Relaxed structures from a DFT study of these cases:
- Ge in place of one Pd atom in the top plane of the Pd(100) surface
- Ge in place of one Pd atom 1.9 Å below the Pd(100) surface
- Ge in place of one Pd atom 3.9 Å below the Pd(100) surface

They can include metastable forms, forms that only their symmetry keeps from distorting, and reference structures, such as a clean host or a free molecule. Many lattices were held, and may come from another functional. Learned potentials proposed many of the starting structures, and made any amorphous part.

A slab (1 Ge and 47 Pd atoms), relaxed in rev-vdW-DF2 with the first 16 atoms held:
48
Lattice="7.8173 0 0 0 7.8173 0 0 0 23.3" pbc="T T F"
Pd 0 0 5.5
Pd 3.909 0 5.5
Pd 1.954 1.954 5.5
Pd 5.863 1.954 5.5
Pd 0 3.909 5.5
Pd 3.909 3.909 5.5
Pd 1.954 5.863 5.5
Pd 5.863 5.863 5.5
Pd 1.954 0 7.454
Pd 5.863 0 7.454
Pd 0 1.954 7.454
Pd 3.909 1.954 7.454
Pd 1.954 3.909 7.454
Pd 5.863 3.909 7.454
Pd 0 5.863 7.454
Pd 3.909 5.863 7.454
Pd 3.91 0 9.397
Pd 7.816 0 9.397
Pd 1.954 1.955 9.397
Pd 5.863 1.961 9.408
Pd 3.915 3.909 9.409
Pd 7.81 3.909 9.409
Pd 1.954 5.862 9.397
Pd 5.863 5.856 9.408
Pd 1.955 0 11.341
Pd 1.955 3.908 11.349
Pd 5.863 0 11.35
Pd -0.001 1.955 11.36
Pd 3.91 1.955 11.36
Pd 5.863 3.908 11.395
Pd -0.001 5.862 11.36
Pd 3.91 5.862 11.36
Pd 0.002 0 13.306
Pd 3.907 0 13.306
Pd 1.955 1.952 13.304
Pd 5.863 1.952 13.342
Pd 0.002 3.908 13.341
Pd 3.907 3.909 13.341
Pd 1.955 5.865 13.304
Pd 5.863 5.865 13.342
Ge 1.955 7.816 15.069
Pd 5.864 0 15.269
Pd 0.072 1.884 15.274
Pd 3.837 1.884 15.274
Pd 1.955 3.908 15.267
Pd 5.863 3.908 15.26
Pd 0.072 5.933 15.274
Pd 3.837 5.933 15.274

A slab (1 Ge and 47 Pd atoms), relaxed in rev-vdW-DF2 with the first 16 atoms held:
48
Lattice="7.8173 0 0 0 7.8173 0 0 0 23.3" pbc="T T F"
Pd 0 0 5.5
Pd 3.909 0 5.5
Pd 1.954 1.954 5.5
Pd 5.863 1.954 5.5
Pd 0 3.909 5.5
Pd 3.909 3.909 5.5
Pd 1.954 5.863 5.5
Pd 5.863 5.863 5.5
Pd 1.954 0 7.454
Pd 5.863 0 7.454
Pd 0 1.954 7.454
Pd 3.909 1.954 7.454
Pd 1.954 3.909 7.454
Pd 5.863 3.909 7.454
Pd 0 5.863 7.454
Pd 3.909 5.863 7.454
Pd 0 0 9.383
Pd 3.909 0 9.403
Pd 1.952 1.953 9.409
Pd 5.865 1.953 9.409
Pd 0 3.909 9.404
Pd 3.908 3.909 9.417
Pd 1.952 5.865 9.408
Pd 5.865 5.865 9.409
Pd 1.93 0 11.372
Pd 5.888 0 11.372
Pd 0 1.928 11.374
Pd 3.908 1.947 11.363
Pd 1.945 3.909 11.363
Pd 5.871 3.908 11.363
Pd 0 5.89 11.373
Pd 3.908 5.871 11.363
Pd 3.909 0 13.312
Pd 1.934 1.934 13.305
Pd 5.883 1.934 13.305
Pd 0 3.909 13.313
Pd 3.909 3.909 13.29
Pd 1.933 5.885 13.305
Pd 5.883 5.884 13.305
Ge 7.815 0 13.384
Pd 1.927 0 15.229
Pd 5.888 0 15.231
Pd -0.001 1.926 15.229
Pd 3.91 1.956 15.223
Pd 1.955 3.91 15.224
Pd 5.862 3.909 15.225
Pd -0.001 5.892 15.229
Pd 3.91 5.862 15.224

A slab (1 Ge and 47 Pd atoms), relaxed in rev-vdW-DF2 with the first 16 atoms held:
48
Lattice="7.8173 0 0 0 7.8173 0 0 0 23.3" pbc="T T F"
Pd 0 0 5.5
Pd 3.909 0 5.5
Pd 1.954 1.954 5.5
Pd 5.863 1.954 5.5
Pd 0 3.909 5.5
Pd 3.909 3.909 5.5
Pd 1.954 5.863 5.5
Pd 5.863 5.863 5.5
Pd 1.954 0 7.454
Pd 5.863 0 7.454
Pd 0 1.954 7.454
Pd 3.909 1.954 7.454
Pd 1.954 3.909 7.454
Pd 5.863 3.909 7.454
Pd 0 5.863 7.454
Pd 3.909 5.863 7.454
Pd 0.02 0 9.414
Pd 3.888 0 9.414
Pd 1.954 1.933 9.413
Pd 5.863 1.95 9.406
Pd 0.003 3.908 9.406
Pd 3.905 3.908 9.406
Pd 1.954 5.883 9.413
Pd 5.863 5.866 9.406
Ge 1.953 -0.001 11.376
Pd 5.863 -0.001 11.351
Pd 0.023 1.931 11.35
Pd 3.885 1.931 11.35
Pd 1.954 3.908 11.351
Pd 5.862 3.908 11.354
Pd 0.023 5.885 11.35
Pd 3.885 5.885 11.35
Pd 0.022 -0.001 13.289
Pd 1.953 1.929 13.288
Pd 5.862 1.943 13.286
Pd 0.009 3.908 13.286
Pd 3.898 3.908 13.286
Pd 1.953 5.886 13.288
Pd 5.862 5.872 13.286
Pd 3.885 7.816 13.289
Pd 3.908 1.955 15.222
Pd 7.815 1.955 15.222
Pd 1.953 3.908 15.233
Pd 5.862 3.907 15.199
Pd 3.909 5.86 15.222
Pd 7.815 5.86 15.222
Pd 5.862 7.816 15.234
Pd 1.953 7.816 15.261
